Relaxed surfaces of InCu5Pt6 (C2/m)

Miller indices refer to the conventional cell with roughly a = 8.8 Å, b = 8.2 Å, c = 4.8 Å, beta = 100.4°. A slab's termination, or an adsorbate's site, needn't be the most stable one. Unless it was free, the lattice is the bulk crystal's, which may come from another functional.

A (10-1) slab (20 Cu, 4 In and 24 Pt atoms), relaxed in RPBE:
48
Lattice="8.3933 0 0 0 9.4281 0 0 0 21.2528" pbc="T T F"
In 4.197 5.49 6.778
Cu 1.438 0.781 7.163
Cu 4.197 0.816 7.237
Cu 6.955 0.781 7.163
Pt 0 3.13 7.224
Pt 2.772 3.106 7.293
Pt 5.622 3.106 7.293
Cu 1.325 5.536 7.27
Cu 7.069 5.536 7.27
Pt 2.776 7.837 7.282
Pt 5.617 7.837 7.282
Pt 0 7.864 7.316
In 0 1.66 9.467
Cu 2.871 1.676 9.502
Cu 5.522 1.676 9.502
Pt 1.413 4.059 9.514
Pt 4.197 4.075 9.479
Pt 6.98 4.059 9.514
Cu 0 6.376 9.521
Cu 2.763 6.368 9.468
Cu 5.63 6.368 9.468
Pt 1.427 8.719 9.504
Pt 6.966 8.719 9.504
Pt 4.197 8.765 9.468
Pt 2.77 0.215 11.749
Pt 5.624 0.215 11.749
Cu 4.197 2.558 11.731
Pt 2.783 4.875 11.739
Pt 5.61 4.875 11.739
Pt 0 0.17 11.785
Cu 1.434 2.566 11.785
Cu 6.959 2.566 11.785
Pt 0 4.859 11.774
Cu 1.325 7.258 11.75
In 4.197 7.274 11.785
Cu 7.068 7.258 11.75
Pt 4.197 1.07 13.937
Pt 1.421 1.097 13.971
Pt 6.972 1.097 13.971
Cu 2.872 3.398 13.982
Cu 5.521 3.398 13.982
Pt 1.425 5.828 13.96
Pt 4.197 5.804 14.029
Pt 6.968 5.828 13.96
Cu 0 8.118 14.015
Cu 2.758 8.153 14.09
Cu 5.635 8.153 14.09
In 0 3.444 14.475

A (10-1) slab with O added as an adsorbate (20 Cu, 4 In, 1 O and 24 Pt atoms), relaxed in RPBE with the first 24 atoms held:
49
Lattice="8.3933 0 0 0 9.4281 0 0 0 21.2528" pbc="T T F"
In 4.197 5.49 5.528
Cu 1.438 0.781 5.913
Cu 6.955 0.781 5.913
Cu 4.197 0.816 5.987
Pt 0 3.13 5.974
Pt 2.772 3.106 6.043
Pt 5.622 3.106 6.043
Cu 1.325 5.536 6.02
Cu 7.069 5.536 6.02
Pt 2.776 7.837 6.032
Pt 5.617 7.837 6.032
Pt 0 7.864 6.066
In 0 1.66 8.217
Pt 4.197 4.075 8.229
Cu 2.763 6.368 8.218
Cu 5.63 6.368 8.218
Pt 4.197 8.765 8.218
Cu 2.871 1.676 8.252
Cu 5.522 1.676 8.252
Pt 1.413 4.059 8.264
Pt 6.98 4.059 8.264
Cu 0 6.376 8.271
Pt 1.427 8.719 8.254
Pt 6.966 8.719 8.254
Pt 2.768 0.205 10.503
Pt 5.618 0.182 10.531
Pt 8.384 0.158 10.536
Cu 4.19 2.54 10.468
Cu 1.429 2.56 10.523
Cu 6.949 2.552 10.514
Pt 8.374 4.85 10.547
Pt 2.793 4.863 10.515
Pt 5.604 4.867 10.483
Cu 1.326 7.242 10.48
Cu 7.067 7.233 10.5
In 4.199 7.255 10.547
Pt 1.41 1.101 12.719
Pt 4.166 1.087 12.691
Pt 6.975 1.127 12.716
Cu 2.834 3.387 12.741
Cu 5.491 3.365 12.688
Pt 1.404 5.796 12.7
Cu 0.034 8.131 12.741
Pt 4.098 5.78 12.844
Pt 7.036 5.812 12.763
Cu 2.683 8.163 12.812
Cu 5.602 8.299 12.976
In 8.389 3.431 13.256
O 5.594 6.635 13.983

A (10-1) slab with O added as an adsorbate (20 Cu, 4 In, 1 O and 24 Pt atoms), relaxed in RPBE with the first 24 atoms held:
49
Lattice="8.3933 0 0 0 9.4281 0 0 0 21.2528" pbc="T T F"
In 4.197 5.49 5.528
Cu 1.438 0.781 5.913
Cu 6.955 0.781 5.913
Cu 4.197 0.816 5.987
Pt 0 3.13 5.974
Pt 2.772 3.106 6.043
Pt 5.622 3.106 6.043
Cu 1.325 5.536 6.02
Cu 7.069 5.536 6.02
Pt 2.776 7.837 6.032
Pt 5.617 7.837 6.032
Pt 0 7.864 6.066
In 0 1.66 8.217
Pt 4.197 4.075 8.229
Cu 2.763 6.368 8.218
Cu 5.63 6.368 8.218
Pt 4.197 8.765 8.218
Cu 2.871 1.676 8.252
Cu 5.522 1.676 8.252
Pt 1.413 4.059 8.264
Pt 6.98 4.059 8.264
Cu 0 6.376 8.271
Pt 1.427 8.719 8.254
Pt 6.966 8.719 8.254
Pt 2.762 0.217 10.523
Pt 5.619 0.223 10.506
Cu 1.429 2.571 10.509
Cu 4.198 2.565 10.471
Cu 6.951 2.572 10.516
Pt 0.001 4.862 10.533
Pt 2.781 4.871 10.493
Pt 5.606 4.889 10.481
Cu 1.312 7.238 10.462
Cu 7.066 7.271 10.507
Pt 0 0.158 10.562
In 4.165 7.292 10.555
Pt 4.212 1.119 12.685
Pt 6.96 1.136 12.711
Pt 1.422 1.2 12.711
Cu 2.888 3.428 12.724
Cu 5.537 3.427 12.737
Pt 1.458 5.845 12.719
Pt 6.951 5.844 12.7
Pt 4.233 5.795 12.769
Cu 5.623 8.182 12.843
Cu 8.342 8.265 12.943
Cu 2.859 8.326 13.087
In 8.389 3.488 13.192
O 1.374 7.441 13.971

A (10-1) slab with O2H added as an adsorbate (20 Cu, 1 H, 4 In, 2 O and 24 Pt atoms), relaxed in RPBE with the first 24 atoms held:
51
Lattice="8.3933 0 0 0 9.4281 0 0 0 21.2528" pbc="T T F"
In 4.197 5.49 5.528
Cu 1.438 0.781 5.913
Cu 6.955 0.781 5.913
Cu 4.197 0.816 5.987
Pt 0 3.13 5.974
Pt 2.772 3.106 6.043
Pt 5.622 3.106 6.043
Cu 1.325 5.536 6.02
Cu 7.069 5.536 6.02
Pt 2.776 7.837 6.032
Pt 5.617 7.837 6.032
Pt 0 7.864 6.066
In 0 1.66 8.217
Pt 4.197 4.075 8.229
Cu 2.763 6.368 8.218
Cu 5.63 6.368 8.218
Pt 4.197 8.765 8.218
Cu 2.871 1.676 8.252
Cu 5.522 1.676 8.252
Pt 1.413 4.059 8.264
Pt 6.98 4.059 8.264
Cu 0 6.376 8.271
Pt 1.427 8.719 8.254
Pt 6.966 8.719 8.254
Pt 0.008 0.177 10.543
Pt 2.779 0.199 10.528
Pt 5.631 0.212 10.517
Cu 4.199 2.544 10.462
Cu 1.443 2.564 10.522
Cu 6.951 2.573 10.514
Pt 2.799 4.869 10.486
Pt 5.585 4.879 10.514
Pt 8.391 4.861 10.502
Cu 1.339 7.255 10.496
Cu 7.069 7.264 10.505
In 4.202 7.281 10.555
Pt 1.434 1.114 12.723
Pt 4.215 1.117 12.687
Pt 6.999 1.151 12.714
Cu 2.869 3.394 12.722
Cu 5.541 3.41 12.741
Pt 1.403 5.787 12.69
Pt 7.006 5.799 12.699
Cu 0.049 8.117 12.742
Pt 4.213 5.784 12.804
Cu 5.797 8.211 12.848
Cu 2.725 8.194 12.918
In 0.019 3.442 13.272
O 3.724 7.063 14.441
O 5.008 7.797 14.897
H 4.607 8.625 15.236

A (10-1) slab with O2H added as an adsorbate (20 Cu, 1 H, 4 In, 2 O and 24 Pt atoms), relaxed in RPBE with the first 24 atoms held:
51
Lattice="8.3933 0 0 0 9.4281 0 0 0 21.2528" pbc="T T F"
In 4.197 5.49 5.528
Cu 1.438 0.781 5.913
Cu 6.955 0.781 5.913
Cu 4.197 0.816 5.987
Pt 0 3.13 5.974
Pt 2.772 3.106 6.043
Pt 5.622 3.106 6.043
Cu 1.325 5.536 6.02
Cu 7.069 5.536 6.02
Pt 2.776 7.837 6.032
Pt 5.617 7.837 6.032
Pt 0 7.864 6.066
In 0 1.66 8.217
Pt 4.197 4.075 8.229
Cu 2.763 6.368 8.218
Cu 5.63 6.368 8.218
Pt 4.197 8.765 8.218
Cu 2.871 1.676 8.252
Cu 5.522 1.676 8.252
Pt 1.413 4.059 8.264
Pt 6.98 4.059 8.264
Cu 0 6.376 8.271
Pt 1.427 8.719 8.254
Pt 6.966 8.719 8.254
Pt 0.008 0.166 10.537
Pt 2.777 0.195 10.526
Pt 5.625 0.22 10.493
Cu 4.194 2.547 10.466
Cu 1.437 2.557 10.522
Cu 6.956 2.574 10.523
Pt 0.007 4.867 10.524
Pt 2.785 4.868 10.484
Pt 5.577 4.878 10.529
Cu 1.338 7.245 10.527
In 4.187 7.27 10.53
Cu 7.068 7.251 10.484
Pt 1.431 1.094 12.722
Pt 4.229 1.095 12.688
Pt 6.984 1.097 12.713
Cu 2.881 3.369 12.7
Cu 5.543 3.39 12.744
Pt 1.372 5.724 12.737
Pt 6.991 5.81 12.708
Cu 0.02 8.107 12.733
Pt 4.245 5.797 12.807
Cu 5.748 8.166 12.76
Cu 2.828 8.228 12.908
In 8.373 3.395 13.248
O 3.515 6.944 14.471
O 2.211 6.359 14.999
H 2.556 5.569 15.462

A (131) slab (20 Cu, 4 In and 24 Pt atoms), relaxed in RPBE:
48
Lattice="7.3265 0 0 -1.7663 10.784 0 0 0 21.3184" pbc="T T F"
In 7.29 0.07 6.787
Cu 1.151 7.217 7.199
Cu 3.313 9.015 7.17
Pt 4.677 0.976 7.312
Cu 2.188 1.895 7.264
Pt 6.844 2.79 7.303
Cu 4.269 3.63 7.282
Pt 1.647 4.569 7.314
Cu 6.395 5.425 7.278
Pt 3.784 6.324 7.256
Pt 5.885 8.151 7.335
Pt 0.772 9.985 7.338
Pt 6.347 1.166 9.527
Cu 3.732 2.071 9.53
Pt 1.163 2.936 9.501
Cu 5.822 3.859 9.473
Pt 3.284 4.726 9.54
Cu 0.648 5.658 9.463
Pt 5.47 6.558 9.542
In 2.856 7.477 9.511
Pt 0.239 8.377 9.524
Pt 2.434 10.201 9.531
Cu 1.611 0.286 9.566
Cu 5.057 9.317 9.575
Cu 5.311 2.254 11.744
Cu 3.196 0.501 11.752
Pt 0.608 1.37 11.788
Pt 2.803 3.194 11.794
In 0.185 4.095 11.807
Pt 4.898 5.013 11.777
Pt -0.243 6.845 11.779
Cu 4.546 7.713 11.845
Pt 1.878 8.636 11.818
Cu -0.691 9.5 11.788
Pt 4.021 10.406 11.791
Cu 2.394 5.913 11.855
Pt 2.27 1.587 13.98
Pt 4.483 3.421 13.984
Cu 3.972 6.146 14.041
Pt 1.395 7.003 14.004
Cu -1.227 7.941 14.037
Pt 3.523 8.781 14.016
Pt -1.636 10.596 14.006
Cu -0.272 2.556 14.148
Cu 1.89 4.355 14.119
Pt -0.743 5.247 14.063
Cu 0.854 9.676 14.055
In 4.844 0.718 14.531

A (131) slab with O added as an adsorbate (20 Cu, 4 In, 1 O and 24 Pt atoms), relaxed in RPBE with the first 24 atoms held:
49
Lattice="7.3265 0 0 -1.7663 10.784 0 0 0 21.3184" pbc="T T F"
In 7.29 0.07 5.537
Cu 1.151 7.217 5.949
Cu 3.313 9.015 5.92
Cu 2.188 1.895 6.014
Cu 4.269 3.63 6.032
Cu 6.395 5.425 6.028
Pt 3.784 6.324 6.006
Pt 4.677 0.976 6.062
Pt 6.844 2.79 6.053
Pt 1.647 4.569 6.064
Pt 5.885 8.151 6.085
Pt 0.772 9.985 6.088
Cu 5.822 3.859 8.223
Cu 0.648 5.658 8.213
Cu 1.611 0.286 8.316
Pt 6.347 1.166 8.277
Cu 3.732 2.071 8.28
Pt 1.163 2.936 8.251
Pt 3.284 4.726 8.29
Pt 5.47 6.558 8.292
In 2.856 7.477 8.261
Pt 0.239 8.377 8.274
Cu 5.057 9.317 8.325
Pt 2.434 10.201 8.281
Cu 3.197 0.511 10.488
Pt 0.609 1.38 10.529
Cu 5.3 2.262 10.472
Pt -0.24 6.847 10.519
Cu -0.689 9.508 10.528
Pt 4.017 10.413 10.531
Pt 2.787 3.225 10.564
In 0.185 4.11 10.57
Pt 4.913 5.024 10.551
Cu 2.389 5.932 10.62
Cu 4.539 7.72 10.578
Pt 1.866 8.629 10.586
Pt 2.283 1.561 12.721
Pt 4.492 3.394 12.725
Cu -1.256 7.973 12.736
Pt -1.647 10.596 12.745
Cu 4.007 6.186 12.756
Pt 1.424 7.068 12.806
Pt 3.522 8.821 12.752
Cu 0.85 9.693 12.795
Cu -0.297 2.491 12.859
Pt -0.804 5.214 12.873
Cu 1.973 4.231 12.994
In 4.838 0.716 13.329
O 0.891 5.503 14.013

A (131) slab with O added as an adsorbate (20 Cu, 4 In, 1 O and 24 Pt atoms), relaxed in RPBE with the first 24 atoms held:
49
Lattice="7.3265 0 0 -1.7663 10.784 0 0 0 21.3184" pbc="T T F"
In 7.29 0.07 5.537
Cu 1.151 7.217 5.949
Cu 3.313 9.015 5.92
Cu 2.188 1.895 6.014
Cu 4.269 3.63 6.032
Cu 6.395 5.425 6.028
Pt 3.784 6.324 6.006
Pt 4.677 0.976 6.062
Pt 6.844 2.79 6.053
Pt 1.647 4.569 6.064
Pt 5.885 8.151 6.085
Pt 0.772 9.985 6.088
Cu 5.822 3.859 8.223
Cu 0.648 5.658 8.213
Cu 1.611 0.286 8.316
Pt 6.347 1.166 8.277
Cu 3.732 2.071 8.28
Pt 1.163 2.936 8.251
Pt 3.284 4.726 8.29
Pt 5.47 6.558 8.292
In 2.856 7.477 8.261
Pt 0.239 8.377 8.274
Cu 5.057 9.317 8.325
Pt 2.434 10.201 8.281
Cu 3.21 0.514 10.491
Pt 0.616 1.375 10.529
Cu 5.316 2.255 10.467
Pt 4.886 5.017 10.54
Pt -0.249 6.86 10.534
Cu -0.691 9.508 10.53
Pt 4.035 10.405 10.526
Pt 2.8 3.214 10.56
In 0.2 4.104 10.569
Cu 2.387 5.94 10.594
Cu 4.531 7.693 10.596
Pt 1.87 8.649 10.568
Pt 2.277 1.555 12.715
Pt 4.551 3.336 12.718
Pt 3.544 8.817 12.735
Pt -0.776 5.255 12.786
Pt 1.368 7.032 12.772
Cu -1.223 7.964 12.761
Cu 0.852 9.673 12.786
Pt -1.627 10.599 12.755
Cu -0.241 2.544 12.899
Cu 4.046 6.087 12.949
Cu 1.97 4.176 13.063
In 4.854 0.696 13.317
O 2.412 5.82 13.994

A (131) slab with O2H added as an adsorbate (20 Cu, 1 H, 4 In, 2 O and 24 Pt atoms), relaxed in RPBE with the first 24 atoms held:
51
Lattice="7.3265 0 0 -1.7663 10.784 0 0 0 21.3184" pbc="T T F"
In 7.29 0.07 5.537
Cu 1.151 7.217 5.949
Cu 3.313 9.015 5.92
Cu 2.188 1.895 6.014
Cu 4.269 3.63 6.032
Cu 6.395 5.425 6.028
Pt 3.784 6.324 6.006
Pt 4.677 0.976 6.062
Pt 6.844 2.79 6.053
Pt 1.647 4.569 6.064
Pt 5.885 8.151 6.085
Pt 0.772 9.985 6.088
Cu 5.822 3.859 8.223
Cu 0.648 5.658 8.213
Cu 1.611 0.286 8.316
Pt 6.347 1.166 8.277
Cu 3.732 2.071 8.28
Pt 1.163 2.936 8.251
Pt 3.284 4.726 8.29
Pt 5.47 6.558 8.292
In 2.856 7.477 8.261
Pt 0.239 8.377 8.274
Cu 5.057 9.317 8.325
Pt 2.434 10.201 8.281
Cu 3.198 0.517 10.487
Pt 0.621 1.378 10.523
Cu 5.311 2.268 10.454
In 0.212 4.109 10.541
Pt 4.896 5.008 10.508
Pt -0.257 6.865 10.54
Cu -0.707 9.498 10.542
Pt 4.005 10.422 10.549
Pt 2.793 3.224 10.565
Cu 2.405 5.94 10.633
Cu 4.539 7.736 10.559
Pt 1.859 8.636 10.602
Pt 2.291 1.589 12.724
Pt 4.542 3.362 12.708
Pt -1.613 10.64 12.741
Pt -0.709 5.158 12.771
Cu 4.156 6.102 12.777
Pt 1.373 7.016 12.784
Pt 3.527 8.803 12.76
Cu 0.86 9.709 12.781
Cu -0.241 2.528 12.894
Cu -1.143 7.907 12.938
Cu 2.022 4.293 13.045
In 4.857 0.706 13.263
O 4.56 7.58 14.01
O 1.808 5.745 14.47
H 2.64 6.085 14.851

A (131) slab with O2H added as an adsorbate (20 Cu, 1 H, 4 In, 2 O and 24 Pt atoms), relaxed in RPBE with the first 24 atoms held:
51
Lattice="7.3265 0 0 -1.7663 10.784 0 0 0 21.3184" pbc="T T F"
In 7.29 0.07 5.537
Cu 1.151 7.217 5.949
Cu 3.313 9.015 5.92
Cu 2.188 1.895 6.014
Cu 4.269 3.63 6.032
Cu 6.395 5.425 6.028
Pt 3.784 6.324 6.006
Pt 4.677 0.976 6.062
Pt 6.844 2.79 6.053
Pt 1.647 4.569 6.064
Pt 5.885 8.151 6.085
Pt 0.772 9.985 6.088
Cu 5.822 3.859 8.223
Cu 0.648 5.658 8.213
Cu 1.611 0.286 8.316
Pt 6.347 1.166 8.277
Cu 3.732 2.071 8.28
Pt 1.163 2.936 8.251
Pt 3.284 4.726 8.29
Pt 5.47 6.558 8.292
In 2.856 7.477 8.261
Pt 0.239 8.377 8.274
Cu 5.057 9.317 8.325
Pt 2.434 10.201 8.281
Cu 3.194 0.502 10.497
Pt 0.612 1.38 10.523
Cu 5.313 2.259 10.473
Pt 2.801 3.198 10.537
In 0.179 4.105 10.529
Pt 4.888 5.022 10.533
Pt -0.265 6.863 10.543
Cu -0.694 9.499 10.546
Pt 4.02 10.407 10.538
Cu 2.389 5.914 10.604
Cu 4.534 7.713 10.618
Pt 1.903 8.645 10.603
Pt 2.274 1.592 12.725
Pt 4.486 3.385 12.716
Pt 1.353 6.998 12.74
Pt -1.631 10.654 12.737
Pt -0.73 5.2 12.795
Cu 3.901 6.014 12.815
Pt 3.507 8.759 12.808
Cu 0.85 9.693 12.794
Cu -0.27 2.555 12.896
Cu 1.853 4.318 12.858
Cu -1.184 7.942 12.85
In 4.841 0.712 13.245
O 4.703 8.154 14.458
O 4.22 6.762 14.914
H 5.07 6.397 15.24

A (131) slab with O2H added as an adsorbate (20 Cu, 1 H, 4 In, 2 O and 24 Pt atoms), relaxed in RPBE with the first 24 atoms held:
51
Lattice="7.3265 0 0 -1.7663 10.784 0 0 0 21.3184" pbc="T T F"
In 7.29 0.07 5.537
Cu 1.151 7.217 5.949
Cu 3.313 9.015 5.92
Cu 2.188 1.895 6.014
Cu 4.269 3.63 6.032
Cu 6.395 5.425 6.028
Pt 3.784 6.324 6.006
Pt 4.677 0.976 6.062
Pt 6.844 2.79 6.053
Pt 1.647 4.569 6.064
Pt 5.885 8.151 6.085
Pt 0.772 9.985 6.088
Cu 5.822 3.859 8.223
Cu 0.648 5.658 8.213
Cu 1.611 0.286 8.316
Pt 6.347 1.166 8.277
Cu 3.732 2.071 8.28
Pt 1.163 2.936 8.251
Pt 3.284 4.726 8.29
Pt 5.47 6.558 8.292
In 2.856 7.477 8.261
Pt 0.239 8.377 8.274
Cu 5.057 9.317 8.325
Pt 2.434 10.201 8.281
Cu 3.195 0.499 10.494
Pt 0.605 1.378 10.545
Cu 5.316 2.251 10.488
Pt 2.801 3.186 10.52
Pt 4.927 5.014 10.537
Cu -0.684 9.493 10.53
Pt 4.027 10.408 10.532
In 0.184 4.086 10.602
Cu 2.404 5.917 10.587
Pt -0.237 6.813 10.556
Cu 4.558 7.716 10.591
Pt 1.882 8.641 10.555
Pt 2.289 1.593 12.722
Pt 4.462 3.417 12.698
Pt 1.409 7.045 12.74
Pt -1.629 10.594 12.743
Cu 1.979 4.417 12.782
Cu 3.975 6.182 12.766
Cu -1.215 7.976 12.783
Pt 3.535 8.798 12.759
Cu 0.864 9.695 12.797
Pt -0.762 5.292 12.913
Cu -0.247 2.522 12.965
In 4.847 0.717 13.283
O -0.534 4.877 14.884
O -0.279 3.414 15.093
H 0.627 3.448 15.465

A (100) slab (10 Cu, 2 In and 12 Pt atoms), relaxed in RPBE with the first 12 atoms held:
24
Lattice="4.8524 0 0 0 8.3933 0 0 0 20.9955" pbc="T T F"
In 0.033 0 5.667
Cu 2.388 4.197 5.949
Cu 2.46 1.483 5.968
Cu 4.826 2.856 5.97
Cu 4.826 5.537 5.97
Cu 2.46 6.911 5.968
Pt 1.647 0 8.147
Pt 1.607 2.778 8.104
Pt 3.992 4.197 8.112
Pt 1.607 5.615 8.104
Pt 4.032 1.418 8.156
Pt 4.032 6.975 8.156
Cu 3.237 0 10.333
Cu 0.792 1.316 10.328
Cu 3.196 2.694 10.346
In 0.773 4.197 10.347
Cu 3.196 5.699 10.346
Cu 0.792 7.077 10.328
Pt 4.812 0 12.484
Pt 2.38 1.387 12.476
Pt 4.806 2.757 12.511
Pt 2.43 4.197 12.502
Pt 4.806 5.636 12.511
Pt 2.38 7.006 12.476

A (100) slab (10 Cu, 2 In and 12 Pt atoms), relaxed in RPBE with the first 12 atoms held:
24
Lattice="4.8524 0 0 0 8.3933 0 0 0 20.9955" pbc="T T F"
Pt 4.813 0 6.011
Pt 2.385 1.39 6.021
Pt 4.811 2.761 5.984
Pt 2.435 4.197 5.992
Pt 4.811 5.633 5.984
Pt 2.385 7.003 6.021
Cu 3.213 0 8.156
Cu 0.786 1.324 8.156
Cu 3.213 2.71 8.156
In 0.786 4.197 8.156
Cu 3.213 5.684 8.156
Cu 0.786 7.069 8.156
Pt 1.625 0 10.375
Pt 4.036 1.388 10.352
Pt 1.603 2.76 10.372
Pt 3.975 4.197 10.359
Pt 1.603 5.633 10.372
Pt 4.036 7.005 10.352
Cu 2.456 1.5 12.53
Cu 4.822 2.866 12.507
Cu 2.376 4.197 12.522
Cu 4.822 5.527 12.507
Cu 2.456 6.893 12.53
In 0.03 0 12.857

A (100) slab with O added as an adsorbate (20 Cu, 4 In, 1 O and 24 Pt atoms), relaxed in RPBE with the first 24 atoms held:
49
Lattice="4.8524 8.3933 0 -4.8524 8.3933 0 0 0 20.9955" pbc="T T F"
Pt -0.041 2.761 5.984
Pt -2.418 4.197 5.992
Pt -0.041 5.633 5.984
Pt -2.468 7.003 6.021
Pt 2.385 7.003 6.021
Pt -0.04 8.393 6.011
Pt 4.813 8.393 6.011
Pt -2.468 9.783 6.021
Pt 2.385 9.783 6.021
Pt -0.041 11.154 5.984
Pt -2.418 12.59 5.992
Pt -0.041 14.026 5.984
In 0.786 4.197 8.156
Cu -1.64 5.684 8.156
Cu 3.213 5.684 8.156
Cu -4.066 7.069 8.156
Cu 0.786 7.069 8.156
Cu -1.64 8.393 8.156
Cu 3.213 8.393 8.156
Cu -4.066 9.717 8.156
Cu 0.786 9.717 8.156
Cu -1.64 11.103 8.156
Cu 3.213 11.103 8.156
In 0.786 12.59 8.156
Pt 4.034 6.996 10.34
Pt -0.818 9.79 10.34
Pt -0.869 4.196 10.358
Pt -3.244 5.643 10.36
Pt 1.598 5.631 10.374
Pt -0.815 6.999 10.386
Pt -3.235 8.396 10.358
Pt 1.617 8.39 10.358
Pt 4.037 9.787 10.386
Pt 1.608 11.143 10.36
Pt -3.254 11.155 10.374
Pt -0.883 12.59 10.389
Cu -2.43 6.93 12.536
Cu 2.486 6.992 12.496
Cu -2.366 9.794 12.497
Cu 2.422 9.856 12.536
Cu -0.024 11.243 12.508
Cu 2.283 12.59 12.485
Cu -0.024 13.937 12.508
Cu -0.08 2.813 12.581
Cu -0.08 5.579 12.581
Cu -2.425 12.59 12.598
In -4.824 8.377 12.883
In 0.028 8.408 12.883
O 0.783 4.196 13.593

A (100) slab with O added as an adsorbate (20 Cu, 4 In, 1 O and 24 Pt atoms), relaxed in RPBE with the first 24 atoms held:
49
Lattice="4.8524 8.3933 0 -4.8524 8.3933 0 0 0 20.9955" pbc="T T F"
Pt -0.041 2.761 5.984
Pt -2.418 4.197 5.992
Pt -0.041 5.633 5.984
Pt -2.468 7.003 6.021
Pt 2.385 7.003 6.021
Pt -0.04 8.393 6.011
Pt 4.813 8.393 6.011
Pt -2.468 9.783 6.021
Pt 2.385 9.783 6.021
Pt -0.041 11.154 5.984
Pt -2.418 12.59 5.992
Pt -0.041 14.026 5.984
In 0.786 4.197 8.156
Cu -1.64 5.684 8.156
Cu 3.213 5.684 8.156
Cu -4.066 7.069 8.156
Cu 0.786 7.069 8.156
Cu -1.64 8.393 8.156
Cu 3.213 8.393 8.156
Cu -4.066 9.717 8.156
Cu 0.786 9.717 8.156
Cu -1.64 11.103 8.156
Cu 3.213 11.103 8.156
In 0.786 12.59 8.156
Pt -0.876 4.195 10.346
Pt -0.822 9.768 10.343
Pt 4.04 9.768 10.333
Pt 1.615 5.632 10.36
Pt -0.827 6.998 10.386
Pt 4.044 7.01 10.394
Pt -3.245 8.388 10.419
Pt 1.619 8.386 10.361
Pt 1.603 11.144 10.362
Pt -3.247 11.151 10.352
Pt -0.868 12.584 10.395
Pt 1.598 14.015 10.372
Cu -0.007 2.853 12.505
Cu 2.367 4.205 12.522
Cu 0.013 5.491 12.504
Cu 2.394 6.916 12.511
Cu 2.449 9.837 12.527
Cu -2.371 9.965 12.514
Cu 0.001 11.194 12.51
Cu 2.449 12.467 12.504
Cu -2.314 6.786 12.599
Cu -0.034 13.834 12.575
In 0.014 8.382 12.876
In -0.009 0.118 12.951
O 0.924 15.119 13.672

A (100) slab with O added as an adsorbate (20 Cu, 4 In, 1 O and 24 Pt atoms), relaxed in RPBE with the first 24 atoms held:
49
Lattice="4.8524 8.3933 0 -4.8524 8.3933 0 0 0 20.9955" pbc="T T F"
Pt -0.041 2.761 5.984
Pt -2.418 4.197 5.992
Pt -0.041 5.633 5.984
Pt -2.468 7.003 6.021
Pt 2.385 7.003 6.021
Pt -0.04 8.393 6.011
Pt 4.813 8.393 6.011
Pt -2.468 9.783 6.021
Pt 2.385 9.783 6.021
Pt -0.041 11.154 5.984
Pt -2.418 12.59 5.992
Pt -0.041 14.026 5.984
In 0.786 4.197 8.156
Cu -1.64 5.684 8.156
Cu 3.213 5.684 8.156
Cu -4.066 7.069 8.156
Cu 0.786 7.069 8.156
Cu -1.64 8.393 8.156
Cu 3.213 8.393 8.156
Cu -4.066 9.717 8.156
Cu 0.786 9.717 8.156
Cu -1.64 11.103 8.156
Cu 3.213 11.103 8.156
In 0.786 12.59 8.156
Pt -0.877 4.197 10.335
Pt -3.237 8.392 10.349
Pt 1.615 8.395 10.349
Pt -0.87 12.59 10.319
Pt -3.259 5.637 10.396
Pt 1.608 5.63 10.395
Pt -0.82 7.002 10.352
Pt 4.032 6.995 10.372
Pt -0.82 9.791 10.372
Pt 4.033 9.785 10.352
Pt 1.593 11.149 10.396
Pt -3.245 11.157 10.395
Cu -0.05 2.869 12.501
Cu -2.388 4.197 12.513
Cu -0.05 5.524 12.501
Cu -2.405 6.938 12.534
Cu 2.407 7.015 12.519
Cu -2.445 9.772 12.519
Cu 2.448 9.848 12.534
Cu 2.347 4.197 12.612
Cu 0.011 11.244 12.596
Cu 0.011 13.936 12.596
In -4.846 8.4 12.874
In 0.006 8.386 12.874
O -0.89 12.59 13.644

A (100) slab with O2H added as an adsorbate (20 Cu, 1 H, 4 In, 2 O and 24 Pt atoms), relaxed in RPBE with the first 24 atoms held:
51
Lattice="4.8524 8.3933 0 -4.8524 8.3933 0 0 0 20.9955" pbc="T T F"
Pt -0.041 2.761 5.984
Pt -2.418 4.197 5.992
Pt -0.041 5.633 5.984
Pt -2.468 7.003 6.021
Pt 2.385 7.003 6.021
Pt -0.04 8.393 6.011
Pt 4.813 8.393 6.011
Pt -2.468 9.783 6.021
Pt 2.385 9.783 6.021
Pt -0.041 11.154 5.984
Pt -2.418 12.59 5.992
Pt -0.041 14.026 5.984
In 0.786 4.197 8.156
Cu -1.64 5.684 8.156
Cu 3.213 5.684 8.156
Cu -4.066 7.069 8.156
Cu 0.786 7.069 8.156
Cu -1.64 8.393 8.156
Cu 3.213 8.393 8.156
Cu -4.066 9.717 8.156
Cu 0.786 9.717 8.156
Cu -1.64 11.103 8.156
Cu 3.213 11.103 8.156
In 0.786 12.59 8.156
Pt 4.036 6.997 10.339
Pt -0.816 9.789 10.339
Pt -0.865 4.197 10.387
Pt -3.239 5.644 10.353
Pt 1.601 5.626 10.407
Pt -0.815 7.002 10.368
Pt -3.236 8.399 10.357
Pt 1.616 8.387 10.356
Pt 4.038 9.784 10.369
Pt 1.614 11.142 10.353
Pt -3.251 11.16 10.407
Pt -0.879 12.59 10.374
Cu -2.431 6.932 12.535
Cu 2.494 7.003 12.502
Cu -2.357 9.781 12.502
Cu 2.421 9.852 12.535
Cu -0.004 11.24 12.505
Cu 2.279 12.59 12.488
Cu -0.005 13.938 12.505
Cu -0.115 2.746 12.55
Cu -0.114 5.645 12.551
Cu -2.323 12.589 12.584
In -4.82 8.366 12.894
In 0.032 8.418 12.894
O 0.79 4.193 13.686
O 0.869 4.182 15.226
H -0.085 4.217 15.433
